Relaxed structures from a DFT study of S substituting for Ni at the coincidence interface of Si-terminated NiSi2(111) with Ti-terminated TiN(111)

They can include metastable forms and reference structures, such as a clean host or a free molecule. Learned potentials proposed many of the starting structures, and made any amorphous part.

A periodic cell (N36Ni35Si70Ti48), relaxed in r2SCAN with the first 45 atoms held:
189
Lattice="9.52 3.2978 0 -7.616 6.5957 0 0 0 25.4853" pbc="T T T"
N 3.16 1.16 19.832
N 0.298 1.735 19.925
N 5.089 3.35 19.925
N -3.524 4.99 19.925
N -2.553 2.259 19.969
N 7.909 2.808 19.999
N 2.236 3.923 19.963
N -0.642 4.45 19.999
N -6.387 5.575 19.963
N 4.115 6.116 19.999
N 1.256 6.656 20.042
N -1.602 7.174 19.963
Ti 4.713 1.685 20.968
Ti 1.928 2.243 20.968
Ti -4.779 6.147 20.968
Ti -0.06 0.109 21.111
Ti 3.859 4.474 21.111
Ti -1.936 5.493 21.111
Ti -0.968 2.774 21.222
Ti -3.791 3.374 21.222
Ti 6.621 3.927 21.222
Ti 0.981 4.978 21.207
Ti 2.846 7.258 21.207
Ti -0.061 7.733 21.207
Si 1.123 2.339 23.24
Si 5.199 2.334 23.24
Si -4.46 5.403 23.24
Si 2.999 5.609 23.225
Si -0.523 5.67 23.225
Si 1.291 8.69 23.225
Si -2.553 2.259 23.274
Ni 3.16 1.16 23.7
Ni -0.689 1.115 23.899
Ni -2.493 4.446 23.899
Ni 5.044 4.515 23.899
Ni 1.221 4.475 24.158
Ni 3.162 7.718 24.158
Ni -0.617 7.777 24.158
Si -0.659 3.339 24.746
Si 3.171 3.349 24.654
Si 6.956 3.378 24.746
Si -6.358 6.672 24.654
Si -2.567 6.651 24.654
Si 5.086 6.657 24.746
Si 1.256 6.656 24.872
Si 3.173 1.171 0.646
Si -0.634 1.169 0.748
Si -2.538 4.472 0.748
Si 5.075 4.474 0.746
Si 1.267 4.479 0.903
Si -0.625 7.769 0.904
Si 3.167 7.763 0.902
Ni 3.212 3.35 1.542
Ni -6.338 6.711 1.55
Ni -2.574 6.654 1.545
Ni -0.669 3.354 1.584
Ni 6.985 3.416 1.586
Ni 5.11 6.651 1.584
Ni 1.272 6.67 1.709
Si 1.278 2.298 2.321
Si 5.098 2.264 2.327
Si -4.453 5.563 2.332
Si -2.536 2.28 2.408
Si -0.656 5.563 2.365
Si 3.199 5.557 2.367
Si 1.277 8.897 2.362
Si -0.641 3.387 3.907
Si 3.223 3.378 3.88
Si 7.008 3.414 3.912
Si -6.329 6.71 3.887
Si -2.542 6.667 3.883
Si 5.103 6.665 3.91
Si 1.286 6.684 3.982
Ni 1.288 2.343 4.627
Ni 5.144 2.272 4.64
Ni -4.453 5.552 4.647
Ni -0.638 5.582 4.69
Ni 3.202 5.573 4.695
Ni 1.291 8.905 4.682
Ni -2.524 2.302 4.757
Si 3.195 1.191 5.34
Si -0.579 1.21 5.442
Si -2.536 4.513 5.496
Si 1.284 4.51 5.5
Si 5.092 4.459 5.468
Si -0.595 7.78 5.494
Si 3.18 7.781 5.49
Si 1.321 2.342 6.97
Si 5.127 2.275 6.984
Si -4.427 5.588 6.991
Si -0.602 5.608 7.04
Si 3.197 5.593 7.046
Si 1.312 8.896 7.029
Si -2.516 2.313 7.066
Ni 3.207 1.201 7.532
Ni -0.549 1.211 7.722
Ni -2.494 4.543 7.818
Ni 1.316 4.537 7.835
Ni 5.073 4.46 7.77
Ni -0.585 7.766 7.828
Ni 3.178 7.805 7.815
Si 7.012 3.403 8.47
Si 5.106 6.697 8.493
Si -0.577 3.411 8.56
Si 3.177 3.282 8.697
Si 1.323 6.706 8.718
Si -2.583 6.774 8.707
Si -6.165 6.76 8.76
Ni 3.287 1.229 9.835
Si -0.602 1.214 9.962
Si -2.458 4.544 10.133
Si 5.087 4.513 10.091
Si 1.346 4.53 10.214
Si -0.584 7.814 10.185
Si 3.196 7.949 10.195
Ni 7.067 3.462 10.713
Ni 5.11 6.715 10.727
Ni -0.583 3.395 10.851
Ni 3.232 3.483 11.053
Ni -2.42 6.76 11.135
Ni 1.323 6.775 11.096
Si -0.564 5.582 11.648
Si 1.395 9.065 11.632
Si -2.537 2.311 11.66
Si 5.258 2.555 11.672
Si 3.27 5.661 11.669
Si -4.112 5.318 11.809
Si 3.032 1.133 11.946
Si 0.566 1.666 11.919
Ti -3.871 3.362 13.724
Ti 6.665 3.865 13.712
Ti 0.945 5.033 13.698
Ti 2.792 7.206 13.746
Ti -0.005 7.724 13.676
Ti -0.951 2.827 13.754
Ti 3.79 4.405 13.811
Ti -1.949 5.569 13.804
Ti -0.008 0.068 13.896
Ti 4.731 1.675 13.896
Ti 1.901 2.251 13.898
Ti -4.797 6.122 13.962
N -1.297 1.174 14.945
N -2.265 3.902 14.918
N 5.388 4.989 14.904
N 2.525 5.56 14.948
N -0.323 6.096 14.949
N 6.358 2.243 14.956
N 3.494 2.803 15.025
N 0.611 3.384 14.961
N -3.195 6.629 15.033
N 4.395 7.725 14.975
N 1.541 8.277 14.973
N 1.553 0.634 15.062
Ti 3.16 1.164 16.238
Ti 0.281 1.721 16.221
Ti -2.563 2.254 16.153
Ti 7.903 2.799 16.182
Ti 5.081 3.37 16.189
Ti 2.199 3.924 16.191
Ti -0.653 4.447 16.165
Ti -3.506 4.979 16.204
Ti -6.377 5.54 16.219
Ti 4.111 6.104 16.17
Ti 1.247 6.647 16.186
Ti -1.591 7.192 16.19
N -0.045 0.053 17.467
N 4.771 1.712 17.454
N 1.874 2.278 17.459
N -0.986 2.814 17.465
N -3.825 3.343 17.464
N 6.654 3.915 17.462
N 3.798 4.474 17.455
N 0.935 5.013 17.462
N -1.903 5.537 17.458
N -4.783 6.082 17.463
N 2.827 7.194 17.469
N -0.008 7.742 17.467
Ti 1.553 0.604 18.694
Ti -1.289 1.158 18.748
Ti 6.361 2.258 18.735
Ti 3.48 2.825 18.688
Ti 0.605 3.385 18.737
Ti -2.233 3.905 18.744
Ti -5.108 4.428 18.74
Ti 5.377 5.01 18.743
Ti -3.174 6.642 18.692
Ti 2.518 5.565 18.767
Ti -0.322 6.106 18.765
Ti 1.565 8.294 18.771

A slab (N36Ni34SSi70Ti48, net moment 6.8 μB), relaxed in r2SCAN with the first 45 atoms held:
189
Lattice="9.52 3.2978 0 -7.616 6.5957 0 0 0 36.29" pbc="T T F"
N 3.157 1.159 12.534
N 0.295 1.735 12.628
N 5.086 3.35 12.628
N -3.527 4.989 12.628
N -2.555 2.259 12.672
N 7.907 2.807 12.701
N 2.234 3.922 12.666
N -0.645 4.449 12.701
N -6.39 5.574 12.666
N 4.113 6.116 12.701
N 1.253 6.656 12.745
N -1.605 7.173 12.666
Ti 4.711 1.685 13.67
Ti 1.925 2.243 13.67
Ti -4.781 6.147 13.67
Ti -0.062 0.108 13.814
Ti 3.856 4.473 13.814
Ti -1.939 5.492 13.814
Ti -0.971 2.774 13.925
Ti -3.793 3.373 13.925
Ti 6.619 3.927 13.925
Ti 0.979 4.978 13.91
Ti 2.844 7.257 13.91
Ti -0.063 7.733 13.91
Si 1.121 2.339 15.942
Si 5.196 2.333 15.942
Si -4.462 5.402 15.942
Si 2.997 5.608 15.928
Si -0.526 5.669 15.928
Si 1.288 8.69 15.928
Si -2.555 2.259 15.977
Ni 3.157 1.159 16.403
Ni -0.691 1.114 16.601
Ni -2.496 4.445 16.601
Ni 5.042 4.515 16.601
Ni 1.219 4.474 16.86
Ni 3.159 7.717 16.86
Ni -0.619 7.776 16.86
Si -0.662 3.339 17.449
Si 3.169 3.348 17.356
Si 6.954 3.377 17.449
Si -6.36 6.671 17.356
Si -2.569 6.651 17.356
Si 5.083 6.656 17.449
Si 1.253 6.656 17.575
S -6.369 5.553 4.742
Ti -0.015 0.057 6.489
Ti 4.743 1.711 6.504
Ti 1.887 2.288 6.504
Ti -0.97 2.807 6.508
Ti -3.805 3.341 6.506
Ti 6.651 3.91 6.508
Ti 3.792 4.466 6.507
Ti 0.934 5.014 6.51
Ti -1.923 5.555 6.507
Ti -4.785 6.101 6.486
Ti 2.84 7.211 6.493
Ti -0.038 7.75 6.509
N 1.567 0.614 7.636
N -5.093 4.457 7.644
N 1.562 8.303 7.646
N -1.303 1.17 7.668
N 6.329 2.257 7.666
N 3.475 2.813 7.659
N 0.62 3.36 7.667
N -2.235 3.906 7.67
N 5.378 5.011 7.67
N 2.519 5.544 7.667
N -0.331 6.104 7.669
N -3.171 6.66 7.656
Ti 3.156 1.155 8.859
Ti 0.296 1.708 8.882
Ti -2.555 2.26 8.898
Ti 7.919 2.809 8.893
Ti 5.065 3.359 8.883
Ti 2.209 3.915 8.885
Ti -0.649 4.458 8.895
Ti -3.512 5.007 8.881
Ti -6.371 5.557 8.872
Ti 4.103 6.112 8.893
Ti 1.257 6.657 8.902
Ti -1.6 7.2 8.884
N 4.753 1.711 10.139
N 1.88 2.265 10.139
N -4.782 6.096 10.136
N -0.036 0.053 10.158
N -0.969 2.806 10.17
N -3.824 3.36 10.17
N 6.647 3.909 10.17
N 3.796 4.48 10.161
N 0.943 5.015 10.173
N -1.905 5.543 10.161
N 2.83 7.21 10.171
N -0.012 7.747 10.173
Ti 1.559 0.602 11.379
Ti 6.36 2.259 11.44
Ti 3.473 2.82 11.381
Ti 0.605 3.38 11.44
Ti -5.108 4.434 11.438
Ti -3.178 6.649 11.382
Ti -1.287 1.156 11.453
Ti -2.236 3.909 11.452
Ti 5.374 5.011 11.452
Ti 2.515 5.564 11.475
Ti -0.323 6.109 11.474
Ti 1.568 8.295 11.473
Si 3.157 1.159 18.836
Si -0.655 1.152 18.946
Si -2.547 4.457 18.946
Si 5.056 4.464 18.945
Si 1.252 4.466 19.095
Si 3.15 7.749 19.095
Si -0.644 7.752 19.095
Ni 3.188 3.333 19.74
Ni -2.591 6.641 19.739
Ni -6.357 6.693 19.736
Ni -0.674 3.335 19.787
Ni 6.954 3.389 19.79
Ni 5.092 6.646 19.789
Ni 1.251 6.654 19.906
Si 5.062 2.242 20.547
Si 1.264 2.267 20.542
Si -4.474 5.56 20.543
Si -2.555 2.259 20.599
Si -0.679 5.544 20.563
Si 3.178 5.538 20.564
Si 1.256 8.883 20.559
Si -0.66 3.345 22.116
Si 3.172 3.347 22.087
Si 6.955 3.372 22.12
Si -2.576 6.647 22.086
Si -6.359 6.676 22.082
Si 5.079 6.651 22.12
Si 1.25 6.657 22.181
Ni 5.062 2.241 22.89
Ni -2.549 2.258 22.939
Ni 1.26 2.272 22.877
Ni -0.677 5.547 22.895
Ni 3.172 5.547 22.897
Ni -4.477 5.554 22.878
Ni 1.253 8.881 22.884
Si -0.636 1.169 23.692
Si 3.145 1.153 23.675
Si 5.063 4.444 23.68
Si -2.578 4.461 23.687
Si 1.248 4.459 23.67
Si -0.648 7.755 23.67
Si 3.147 7.762 23.676
Si 5.049 2.249 25.228
Si 1.25 2.26 25.214
Si -4.471 5.559 25.215
Si -0.665 5.554 25.232
Si 3.157 5.559 25.234
Si 1.251 8.865 25.221
Si -2.551 2.256 25.255
Ni 3.135 1.149 26.007
Ni -0.632 1.156 26.024
Ni 5.057 4.448 25.997
Ni -2.567 4.459 26.008
Ni 1.246 4.463 25.991
Ni -0.657 7.755 25.99
Ni 3.148 7.77 26.008
Si 3.15 3.349 26.769
Si -0.661 3.359 26.776
Si 6.968 3.362 26.771
Si -2.564 6.663 26.774
Si 1.249 6.655 26.772
Si 5.044 6.652 26.772
Si -6.368 6.653 26.924
Si -0.535 1.1 28.413
Si 3.042 1.083 28.404
Si 1.257 4.442 28.371
Si -2.578 4.455 28.38
Si 5.057 4.45 28.356
Si -0.648 7.767 28.371
Si 3.146 7.878 28.404
Ni -0.651 3.349 29.049
Ni 3.159 3.318 29.044
Ni 6.989 3.38 29.046
Ni -2.573 6.657 29.047
Ni 1.254 6.664 29.046
Ni 5.02 6.66 29.048
Si 1.246 2.203 29.786
Si -2.581 2.28 29.755
Si 5.09 2.266 29.756
Si 3.141 5.521 29.753
Si -4.513 5.584 29.783
Si -0.655 5.558 29.772
Si 1.304 8.88 29.78

A slab (N36Ni34SSi70Ti48, net moment 7.3 μB), relaxed in r2SCAN with the first 45 atoms held:
189
Lattice="9.52 3.2978 0 -7.616 6.5957 0 0 0 36.29" pbc="T T F"
N 3.157 1.159 12.534
N 0.295 1.735 12.628
N 5.086 3.35 12.628
N -3.527 4.989 12.628
N -2.555 2.259 12.672
N 7.907 2.807 12.701
N 2.234 3.922 12.666
N -0.645 4.449 12.701
N -6.39 5.574 12.666
N 4.113 6.116 12.701
N 1.253 6.656 12.745
N -1.605 7.173 12.666
Ti 4.711 1.685 13.67
Ti 1.925 2.243 13.67
Ti -4.781 6.147 13.67
Ti -0.062 0.108 13.814
Ti 3.856 4.473 13.814
Ti -1.939 5.492 13.814
Ti -0.971 2.774 13.925
Ti -3.793 3.373 13.925
Ti 6.619 3.927 13.925
Ti 0.979 4.978 13.91
Ti 2.844 7.257 13.91
Ti -0.063 7.733 13.91
Si 1.121 2.339 15.942
Si 5.196 2.333 15.942
Si -4.462 5.402 15.942
Si 2.997 5.608 15.928
Si -0.526 5.669 15.928
Si 1.288 8.69 15.928
Si -2.555 2.259 15.977
Ni 3.157 1.159 16.403
Ni -0.691 1.114 16.601
Ni -2.496 4.445 16.601
Ni 5.042 4.515 16.601
Ni 1.219 4.474 16.86
Ni 3.159 7.717 16.86
Ni -0.619 7.776 16.86
Si -0.662 3.339 17.449
Si 3.169 3.348 17.356
Si 6.954 3.377 17.449
Si -6.36 6.671 17.356
Si -2.569 6.651 17.356
Si 5.083 6.656 17.449
Si 1.253 6.656 17.575
Ti -0.021 0.061 6.503
Ti 4.747 1.714 6.5
Ti 1.883 2.263 6.5
Ti -0.972 2.811 6.503
Ti -3.824 3.358 6.503
Ti 6.648 3.913 6.503
Ti 3.792 4.463 6.502
Ti 0.933 5.01 6.505
Ti -1.918 5.556 6.503
Ti -4.777 6.104 6.5
Ti 2.839 7.205 6.506
Ti -0.015 7.758 6.506
N 1.566 0.61 7.652
N -1.29 1.159 7.663
N 6.33 2.258 7.66
N 3.475 2.813 7.652
N 0.62 3.36 7.66
N -2.235 3.907 7.663
N -5.096 4.46 7.659
N 5.378 5.012 7.663
N 2.523 5.563 7.662
N -0.33 6.104 7.662
N -3.188 6.654 7.652
N 1.565 8.304 7.662
Ti 3.156 1.161 8.858
Ti 0.298 1.714 8.882
Ti -2.555 2.26 8.896
Ti 7.915 2.807 8.893
Ti 5.065 3.36 8.881
Ti 2.208 3.915 8.882
Ti -0.648 4.458 8.893
Ti -3.509 5.004 8.881
Ti -6.371 5.558 8.882
Ti 4.107 6.11 8.893
Ti 1.253 6.657 8.902
Ti -1.6 7.2 8.882
N 4.754 1.711 10.137
N 1.881 2.268 10.137
N -4.781 6.097 10.137
N -0.037 0.054 10.159
N -0.97 2.807 10.169
N -3.822 3.359 10.169
N 6.646 3.911 10.169
N 3.795 4.479 10.159
N 0.943 5.014 10.172
N -1.905 5.543 10.159
N 2.83 7.209 10.172
N -0.015 7.746 10.172
Ti 1.558 0.603 11.381
Ti 6.358 2.259 11.44
Ti 3.474 2.821 11.381
Ti 0.604 3.382 11.44
Ti -5.107 4.433 11.44
Ti -3.178 6.649 11.381
Ti -1.287 1.156 11.452
Ti -2.234 3.908 11.452
Ti 5.375 5.01 11.452
Ti 2.515 5.564 11.475
Ti -0.324 6.109 11.475
Ti 1.567 8.295 11.475
Si 3.158 1.161 18.835
Si -0.654 1.151 18.945
Si -2.546 4.46 18.946
Si 5.058 4.464 18.943
Si 1.252 4.464 19.094
Si 3.154 7.749 19.095
Si -0.64 7.752 19.095
Ni 3.189 3.336 19.737
Ni -2.589 6.645 19.74
Ni -6.355 6.694 19.739
Ni -0.675 3.332 19.788
Ni 6.954 3.387 19.787
Ni 5.097 6.646 19.787
Ni 1.257 6.653 19.906
Si 5.062 2.246 20.55
Si 1.267 2.269 20.542
Si -4.471 5.559 20.542
Si -2.554 2.254 20.601
Si -0.677 5.544 20.557
Si 3.184 5.539 20.566
Si 1.256 8.882 20.558
Si -0.663 3.345 22.117
Si 3.174 3.35 22.085
Si 6.955 3.369 22.117
Si -6.357 6.676 22.084
Si -2.571 6.653 22.088
Si 5.084 6.65 22.117
Si 1.256 6.652 22.182
Ni -2.552 2.25 22.942
Ni 1.261 2.278 22.877
Ni 5.061 2.25 22.894
Ni -0.674 5.547 22.884
Ni 3.185 5.547 22.9
Ni -4.469 5.553 22.877
Ni 1.252 8.876 22.883
Si -0.634 1.167 23.685
Si 3.148 1.155 23.669
Si 5.066 4.444 23.71
Si -2.568 4.454 23.686
Si 1.254 4.468 23.669
Si -0.654 7.753 23.668
Si 3.152 7.762 23.669
Si 1.257 2.275 25.211
Si 5.047 2.256 25.233
Si -4.455 5.549 25.212
Si -0.662 5.553 25.221
Si 3.169 5.562 25.239
Si 1.24 8.859 25.217
Si -2.55 2.247 25.26
Ni 3.138 1.146 25.995
Ni -0.625 1.155 26.01
Ni -2.548 4.444 26.005
Ni 5.061 4.449 26.049
Ni 1.255 4.483 25.989
Ni -0.673 7.748 25.988
Ni 3.15 7.774 25.995
Si -0.64 3.364 26.791
Si 3.146 3.352 26.798
Si 6.975 3.353 26.8
Si -2.563 6.645 26.788
Si 1.24 6.667 26.787
Si 5.055 6.659 26.8
Si -6.363 6.653 26.898
Si -0.596 1.131 28.326
Si 3.103 1.123 28.318
Si 3.15 7.806 28.318
Si -2.529 4.409 28.385
Si 1.274 4.503 28.377
Si 5.059 4.45 28.424
Si -0.708 7.749 28.378
Ni -0.59 3.321 29.083
Ni 3.142 3.303 29.089
Ni 7.014 3.371 29.09
Ni -2.623 6.617 29.08
Ni 1.248 6.725 29.081
Ni 5.017 6.684 29.091
Si 1.264 2.051 29.727
Si -4.652 5.645 29.723
Si 1.429 8.969 29.722
Si 5.093 2.247 29.833
Si -2.567 2.291 29.834
Si 3.125 5.527 29.831
Si -0.655 5.556 29.823
S -6.361 6.649 30.984
